Relaxed structures from a DFT study of Cu substituting for Al at the Σ5 (310)[001] symmetric tilt grain boundary in CsCl-type IrAl

They can include metastable forms and reference structures, such as a clean host or a free molecule. Learned potentials proposed many of the starting structures, and made any amorphous part.

A slab (Al77CuIr78), relaxed in r2SCAN with the first 24 atoms held:
156
Lattice="8.9808 0 0 0 9.4666 0 0 0 38.58" pbc="T T F"
Al 1.499 7.913 16.852
Al 4.492 7.913 16.852
Al 7.486 7.913 16.852
Al 1.499 1.309 17.515
Al 4.492 1.309 17.515
Al 7.486 1.309 17.515
Ir 0.002 5.98 17.542
Ir 2.995 5.98 17.542
Ir 5.989 5.98 17.542
Al 1.499 4.112 18.808
Al 4.492 4.112 18.808
Al 7.486 4.112 18.808
Ir 0.002 9.014 18.815
Ir 2.995 9.014 18.815
Ir 5.989 9.014 18.815
Al 1.499 1.297 20.113
Al 4.492 1.297 20.113
Al 7.486 1.297 20.113
Ir 0.002 5.979 20.097
Ir 2.995 5.979 20.097
Ir 5.989 5.979 20.097
Al 1.499 7.908 20.777
Al 4.492 7.908 20.777
Al 7.486 7.908 20.777
Al 1.5 5.112 6.488
Al 4.506 5.066 6.489
Al 7.475 5.067 6.488
Cu 1.498 8.018 7.23
Ir 5.992 3.237 7.339
Ir 0.012 3.271 7.339
Ir 2.988 3.271 7.34
Al 1.499 1.293 7.982
Al 4.481 1.309 8.028
Al 7.502 1.309 8.028
Ir 5.99 6.14 8.2
Ir 3.014 6.174 8.181
Ir 8.964 6.175 8.181
Al 4.503 4.247 9.112
Al 7.479 4.247 9.112
Al 1.5 4.274 9.105
Ir 3.002 8.993 9.097
Ir 5.989 9.01 9.115
Ir 8.977 8.993 9.098
Al 1.5 7.099 10.011
Al 4.501 7.12 9.982
Al 7.479 7.12 9.983
Ir 0.007 2.33 10.089
Ir 2.994 2.33 10.088
Ir 5.991 2.338 10.096
Al 1.5 0.413 10.924
Al 4.501 0.422 10.939
Al 7.478 0.422 10.94
Ir 3.001 5.184 11.017
Ir 5.99 5.187 11.032
Ir 8.979 5.184 11.018
Al 1.5 3.263 11.924
Al 4.491 3.261 11.928
Al 7.489 3.261 11.928
Ir 3 7.998 11.957
Ir 5.99 7.991 11.968
Ir 8.979 7.998 11.958
Ir 0.004 1.348 12.907
Ir 2.995 1.348 12.907
Ir 5.99 1.349 12.909
Al 1.499 6.109 12.9
Al 4.492 6.107 12.905
Al 7.487 6.108 12.905
Ir 0.004 4.192 13.829
Ir 2.995 4.192 13.829
Ir 5.99 4.191 13.833
Al 1.499 8.907 13.83
Al 4.492 8.908 13.834
Al 7.487 8.908 13.834
Al 1.499 2.301 14.801
Al 4.492 2.301 14.802
Al 7.487 2.301 14.802
Ir 0.003 7.037 14.791
Ir 2.996 7.037 14.791
Ir 5.989 7.036 14.795
Ir 0.003 0.339 15.743
Ir 2.995 0.339 15.742
Ir 5.989 0.34 15.743
Al 1.499 5.126 15.732
Al 4.492 5.124 15.733
Al 7.487 5.125 15.733
Ir 0.003 3.209 16.714
Ir 2.996 3.209 16.714
Ir 5.99 3.209 16.716
Ir 0.002 3.204 20.904
Ir 2.995 3.204 20.904
Ir 5.989 3.203 20.904
Ir 0.002 0.332 21.891
Ir 2.996 0.331 21.891
Ir 5.989 0.33 21.89
Al 1.498 5.121 21.896
Al 4.493 5.12 21.896
Al 7.486 5.12 21.896
Al 1.499 2.295 22.81
Al 4.493 2.295 22.81
Al 7.485 2.295 22.81
Ir 0.001 7.029 22.854
Ir 2.996 7.029 22.854
Ir 5.989 7.028 22.853
Ir 0.002 4.181 23.789
Ir 2.997 4.181 23.789
Ir 5.989 4.181 23.791
Al 1.499 8.888 23.809
Al 4.493 8.888 23.808
Al 7.486 8.888 23.808
Ir 0.002 1.345 24.706
Ir 2.997 1.344 24.706
Ir 5.989 1.343 24.707
Al 1.499 6.098 24.734
Al 4.495 6.097 24.735
Al 7.484 6.097 24.735
Al 1.499 3.259 25.68
Al 4.495 3.258 25.686
Al 7.484 3.259 25.685
Ir 0.002 7.979 25.703
Ir 2.997 7.979 25.703
Ir 5.99 7.979 25.705
Al 1.5 0.418 26.648
Ir 0 5.15 26.602
Ir 2.999 5.15 26.602
Ir 5.99 5.15 26.611
Al 4.494 0.417 26.651
Al 7.486 0.417 26.651
Ir 0.006 2.327 27.521
Ir 2.993 2.327 27.522
Ir 5.99 2.335 27.539
Al 1.499 7.032 27.663
Al 4.495 7.037 27.669
Al 7.485 7.037 27.668
Ir 0.007 8.962 28.483
Ir 2.992 8.961 28.483
Ir 5.99 8.966 28.5
Al 1.5 4.283 28.559
Al 4.495 4.267 28.594
Al 7.486 4.268 28.593
Al 4.487 1.417 29.473
Al 7.495 1.416 29.473
Al 1.5 1.466 29.516
Ir 3.003 6.143 29.477
Ir 8.975 6.144 29.478
Ir 5.989 6.16 29.491
Ir 0 3.319 30.317
Ir 3 3.319 30.318
Ir 5.992 3.319 30.38
Al 1.5 7.89 30.523
Al 4.467 7.953 30.549
Al 7.515 7.953 30.55
Ir 0.053 0.395 31.203
Ir 2.952 0.393 31.201
Ir 5.992 0.413 31.242
Al 4.446 2.219 32.041
Al 7.536 2.218 32.041

A slab (Al77CuIr78), relaxed in r2SCAN with the first 24 atoms held:
156
Lattice="8.9808 0 0 0 9.4666 0 0 0 38.58" pbc="T T F"
Al 1.499 7.913 16.852
Al 4.492 7.913 16.852
Al 7.486 7.913 16.852
Al 1.499 1.309 17.515
Al 4.492 1.309 17.515
Al 7.486 1.309 17.515
Ir 0.002 5.98 17.542
Ir 2.995 5.98 17.542
Ir 5.989 5.98 17.542
Al 1.499 4.112 18.808
Al 4.492 4.112 18.808
Al 7.486 4.112 18.808
Ir 0.002 9.014 18.815
Ir 2.995 9.014 18.815
Ir 5.989 9.014 18.815
Al 1.499 1.297 20.113
Al 4.492 1.297 20.113
Al 7.486 1.297 20.113
Ir 0.002 5.979 20.097
Ir 2.995 5.979 20.097
Ir 5.989 5.979 20.097
Al 1.499 7.908 20.777
Al 4.492 7.908 20.777
Al 7.486 7.908 20.777
Al 1.501 5.068 6.491
Al 4.494 5.068 6.491
Al 7.488 5.068 6.491
Ir 0.005 3.243 7.345
Ir 2.999 3.243 7.345
Ir 5.992 3.244 7.345
Al 1.5 1.299 8.037
Al 4.494 1.299 8.037
Al 7.487 1.299 8.037
Ir 0.003 6.15 8.191
Ir 2.997 6.15 8.191
Ir 5.99 6.15 8.191
Al 1.5 4.263 9.109
Al 4.494 4.263 9.109
Al 7.487 4.263 9.109
Ir 0.002 8.997 9.114
Ir 2.995 8.997 9.114
Ir 5.989 8.998 9.114
Al 1.5 7.115 9.977
Al 4.493 7.115 9.977
Al 7.487 7.115 9.977
Ir 0.003 2.338 10.098
Ir 2.997 2.338 10.098
Ir 5.991 2.338 10.098
Al 1.5 0.416 10.931
Al 4.493 0.416 10.931
Al 7.487 0.416 10.931
Ir 0.003 5.189 11.027
Ir 2.997 5.189 11.027
Ir 5.99 5.189 11.027
Al 1.5 3.265 11.929
Al 4.493 3.265 11.929
Al 7.487 3.265 11.929
Ir 0.003 7.992 11.964
Ir 2.996 7.992 11.964
Ir 5.99 7.992 11.964
Ir 0.002 1.348 12.907
Ir 2.996 1.348 12.907
Ir 5.989 1.348 12.907
Al 1.499 6.109 12.904
Al 4.493 6.109 12.904
Al 7.487 6.109 12.904
Ir 0.002 4.192 13.833
Ir 2.996 4.192 13.833
Ir 5.99 4.192 13.833
Al 1.499 8.908 13.83
Al 4.493 8.908 13.83
Al 7.486 8.908 13.83
Al 1.499 2.3 14.8
Al 4.493 2.3 14.8
Al 7.486 2.3 14.801
Ir 0.002 7.037 14.795
Ir 2.996 7.037 14.795
Ir 5.989 7.037 14.795
Ir 0.002 0.34 15.743
Ir 2.996 0.34 15.743
Ir 5.989 0.339 15.744
Al 1.499 5.125 15.733
Al 4.493 5.125 15.733
Al 7.486 5.125 15.733
Ir 0.003 3.209 16.715
Ir 2.996 3.209 16.715
Ir 5.99 3.209 16.715
Ir 0.002 3.203 20.908
Ir 2.996 3.203 20.908
Ir 5.989 3.203 20.904
Ir 0.002 0.33 21.889
Ir 2.996 0.33 21.889
Ir 5.989 0.33 21.89
Al 1.499 5.12 21.896
Al 4.492 5.121 21.895
Al 7.486 5.121 21.895
Al 1.499 2.294 22.811
Al 4.494 2.293 22.812
Al 7.485 2.293 22.812
Ir 0.002 7.029 22.851
Ir 2.996 7.029 22.85
Ir 5.989 7.029 22.852
Ir 0.002 4.182 23.79
Ir 2.997 4.182 23.79
Ir 5.99 4.182 23.788
Al 1.499 8.888 23.807
Al 4.493 8.888 23.809
Al 7.486 8.888 23.809
Ir 0.002 1.343 24.706
Ir 2.997 1.343 24.706
Ir 5.99 1.342 24.711
Al 1.5 6.097 24.734
Al 4.494 6.099 24.733
Al 7.486 6.099 24.733
Al 1.5 3.259 25.679
Al 4.495 3.257 25.681
Al 7.485 3.257 25.681
Ir 0.003 7.978 25.697
Ir 2.996 7.977 25.697
Ir 5.99 7.98 25.704
Ir 0 5.149 26.597
Ir 3 5.149 26.598
Ir 5.99 5.15 26.604
Al 1.5 0.417 26.65
Al 4.487 0.41 26.662
Al 7.494 0.41 26.662
Ir 0.002 2.341 27.527
Ir 2.998 2.341 27.528
Ir 5.99 2.333 27.533
Al 1.5 7.048 27.662
Al 4.491 7.037 27.663
Al 7.49 7.037 27.663
Ir 0.007 8.966 28.494
Ir 2.993 8.965 28.494
Ir 5.99 8.956 28.5
Al 1.5 4.263 28.572
Al 4.501 4.285 28.584
Al 7.48 4.285 28.584
Ir 0.01 6.13 29.445
Ir 2.989 6.13 29.444
Al 1.5 1.426 29.455
Al 4.494 1.412 29.465
Al 7.488 1.412 29.465
Ir 5.99 6.161 29.485
Ir 3.006 3.314 30.359
Ir 5.992 3.298 30.366
Ir 8.977 3.314 30.359
Al 4.444 7.925 30.532
Al 7.538 7.924 30.534
Cu 1.5 7.89 30.588
Ir 0.021 0.435 31.228
Ir 2.978 0.435 31.226
Ir 5.991 0.385 31.231
Al 4.496 2.212 32.071
Al 7.486 2.213 32.072
Al 1.5 2.269 32.066
